Relaxed structures: P42/mnm RuO2(110) on Fm-3m CdF2(110)

3 cells of RuO2(110) on 3 of CdF2(110), with [1-10] along [1-1-2]; the film is strained by +4.2% and −0.2% in the plane and −0.1% along its normal. The learned potential PET-MAD placed the film on the substrate, for up to three pairs of terminations. DFT then relaxed up to 6 Å on each side of the interface, with the rest of the substrate held and the rest of the film rigid, and the same atoms of each slab alone.

The interface (30 Cd, 60 F, 48 O and 24 Ru atoms), relaxed in r2SCAN+rVV10:
162
Lattice="3.8031 5.3784 0 -7.6063 5.3784 0 0 0 44.8" pbc="T T F"
F 0.003 1.417 6.959
F -3.805 3.964 6.953
F -0.002 3.964 6.953
F -3.8 6.795 6.959
F 0.003 6.795 6.959
F -3.805 9.342 6.953
Cd -1.9 2.69 7.15
Cd 1.903 2.69 7.15
Cd -1.9 8.069 7.15
Cd -3.804 5.378 8.8
Cd -0.001 5.378 8.8
Cd 3.802 5.378 8.8
F -5.707 4.059 8.935
F -1.903 4.059 8.935
F 1.9 4.059 8.935
F -5.705 6.697 8.932
F -1.901 6.697 8.932
F 1.902 6.697 8.932
F -0.001 1.342 10.781
Cd -1.903 2.689 10.816
Cd 1.901 2.689 10.816
F -3.805 4.034 10.78
F -0.002 4.034 10.78
F -3.804 6.721 10.781
F -0.001 6.721 10.781
Cd -1.903 8.067 10.816
F -3.805 9.412 10.78
Cd 0 0 12.682
F -1.902 1.345 12.682
F -5.705 4.034 12.682
F -1.902 4.034 12.682
F 1.902 4.034 12.682
Cd -3.803 5.378 12.682
Cd 0 5.378 12.682
F -5.705 6.723 12.682
F -1.902 6.723 12.682
F 0 1.345 14.583
Cd -1.902 2.689 14.583
Cd 1.902 2.689 14.583
F -3.803 4.034 14.583
F 0 4.034 14.583
F -3.803 6.723 14.583
F 0 6.723 14.583
Cd -1.902 8.068 14.583
F -3.803 9.412 14.583
Cd 0 0 16.485
F -1.902 1.345 16.485
F -5.705 4.034 16.485
F -1.902 4.034 16.485
F 1.902 4.034 16.485
Cd -3.803 5.378 16.485
Cd 0 5.378 16.485
F -5.705 6.723 16.485
F -1.902 6.723 16.485
F 0 1.345 18.386
Cd -1.902 2.689 18.386
Cd 1.902 2.689 18.386
F -3.803 4.034 18.386
F 0 4.034 18.386
F -3.803 6.723 18.386
F 0 6.723 18.386
Cd -1.902 8.068 18.386
F -3.803 9.412 18.386
F -2.008 9.476 20.234
F 1.875 4.048 20.281
F -1.817 4.053 20.273
Cd -3.798 5.404 20.276
Cd -0.001 5.378 20.313
F -1.851 6.746 20.251
F 1.848 6.729 20.256
Cd 3.751 5.398 20.358
F -5.75 6.742 20.361
F -3.848 3.912 21.887
Cd -2 2.684 22.128
Cd -1.898 8.106 22.131
Cd 1.917 2.71 22.168
F -3.897 9.314 22.213
F 0.083 3.921 22.303
F -3.454 6.561 22.29
F -0.064 6.625 22.373
F -0.602 1.067 22.482
F -5.785 6.377 23.334
F -2.17 4.026 23.82
F -1.788 9.216 23.961
Cd -0.498 5.29 24.131
Cd -3.982 5.407 24.182
Cd -3.695 10.489 24.233
F -1.994 6.612 25.019
F 1.355 5.145 25.065
F -4.331 8.559 25.111
O -6.234 5.892 25.85
O -1.071 2.347 26.002
O -3.688 4.165 25.987
O -1.174 4.885 27.012
Ru 0.188 1.438 27.102
O 1.335 3.081 27.118
Ru -2.386 3.22 27.055
Ru -4.992 5.01 27.137
O -3.791 6.65 27.124
Ru -1.772 6.8 27.143
O 0.242 6.944 27.055
O -2.301 8.739 27.127
Ru 0.85 5.025 27.173
O 2.846 5.163 27.166
Ru -4.289 8.585 27.171
O -1.144 2.356 28.331
O -3.63 4.097 28.337
O -6.2 5.939 28.409
O 0.753 5.011 29.041
O -1.756 6.809 29.025
O -4.299 8.596 29.049
Ru -1.136 2.328 30.255
O 0.875 2.487 30.276
Ru -3.672 4.122 30.254
Ru 2.037 4.119 30.268
O -1.661 4.277 30.268
O 3.187 5.758 30.273
Ru -6.205 5.918 30.286
Ru -0.503 5.911 30.262
O -4.188 6.071 30.274
O 0.658 7.55 30.26
Ru -3.035 7.703 30.264
O -1.879 9.341 30.266
O 0.769 5.016 31.488
O -1.767 6.809 31.488
O -4.302 8.602 31.488
O -1.134 2.326 32.192
O -3.669 4.119 32.192
O -6.205 5.912 32.192
Ru 0.135 1.431 33.409
O 1.298 3.079 33.422
Ru -2.4 3.224 33.409
O -1.237 4.872 33.422
Ru -4.935 5.017 33.409
Ru 0.768 5.018 33.436
O 2.773 5.163 33.421
O -3.773 6.665 33.422
Ru -1.767 6.811 33.436
O 0.237 6.956 33.421
Ru -4.303 8.604 33.436
O -2.298 8.749 33.421
O -1.133 2.329 34.627
O -3.668 4.122 34.627
O -6.204 5.915 34.627
O 0.77 5.016 35.375
O -1.766 6.809 35.375
O -4.301 8.602 35.375
Ru -1.132 2.331 36.484
Ru -3.667 4.124 36.484
Ru -6.203 5.917 36.484
O 0.859 2.456 36.643
O -1.676 4.249 36.643
O 3.215 5.792 36.64
O -4.212 6.042 36.643
O 0.68 7.585 36.64
O -1.855 9.378 36.64
Ru 2.036 4.127 36.664
Ru -0.499 5.92 36.664
Ru -3.035 7.713 36.664
O 0.767 5.023 37.738
O -1.769 6.816 37.738
O -4.304 8.609 37.738

The strained slab of P42/mnm RuO2(110) alone (48 O and 24 Ru atoms), relaxed in r2SCAN+rVV10:
72
Lattice="3.8031 5.3784 0 -7.6063 5.3784 0 0 0 25.6" pbc="T T F"
O -1.229 2.371 6.919
O -3.765 4.164 6.919
O -6.3 5.957 6.919
Ru 0.04 1.477 7.984
O 1.218 3.142 8.031
Ru -2.495 3.27 7.984
O -1.317 4.935 8.031
Ru -5.031 5.063 7.984
O 2.665 5.188 8.032
O -3.853 6.728 8.031
O 0.13 6.981 8.032
O -2.406 8.774 8.032
Ru 0.674 5.062 8.18
Ru -1.861 6.855 8.18
Ru -4.397 8.648 8.18
O -1.229 2.371 9.301
O -3.764 4.164 9.301
O -6.299 5.957 9.301
O 0.673 5.06 10.027
O -1.863 6.853 10.027
O -4.398 8.645 10.027
Ru -1.229 2.37 11.207
O 0.781 2.523 11.222
Ru -3.764 4.163 11.207
Ru 1.941 4.163 11.239
O -1.755 4.316 11.222
O 3.1 5.803 11.221
Ru -6.3 5.956 11.207
Ru -0.595 5.956 11.239
O -4.29 6.109 11.222
O 0.565 7.596 11.221
Ru -3.13 7.749 11.239
O -1.971 9.389 11.221
O 0.673 5.06 12.448
O -1.862 6.852 12.448
O -4.398 8.645 12.448
O -1.229 2.37 13.152
O -3.764 4.163 13.152
O -6.3 5.956 13.152
Ru 0.04 1.475 14.37
O 1.203 3.122 14.382
Ru -2.495 3.268 14.37
O -1.333 4.915 14.382
Ru -5.031 5.061 14.37
Ru 0.673 5.061 14.397
O 2.677 5.207 14.381
O -3.868 6.708 14.382
Ru -1.863 6.854 14.397
O 0.142 6.999 14.381
Ru -4.398 8.647 14.397
O -2.393 8.792 14.381
O -1.228 2.373 15.587
O -3.764 4.165 15.587
O -6.299 5.958 15.587
O 0.674 5.059 16.335
O -1.861 6.852 16.335
O -4.397 8.645 16.335
Ru -1.227 2.375 17.445
Ru -3.763 4.167 17.445
Ru -6.298 5.96 17.445
O 0.764 2.5 17.603
Ru 1.941 4.17 17.624
O -1.772 4.292 17.603
O 3.12 5.836 17.6
Ru -0.595 5.963 17.624
O -4.307 6.085 17.603
O 0.585 7.628 17.6
Ru -3.13 7.756 17.624
O -1.951 9.421 17.6
O 0.671 5.067 18.699
O -1.864 6.859 18.699
O -4.4 8.652 18.699
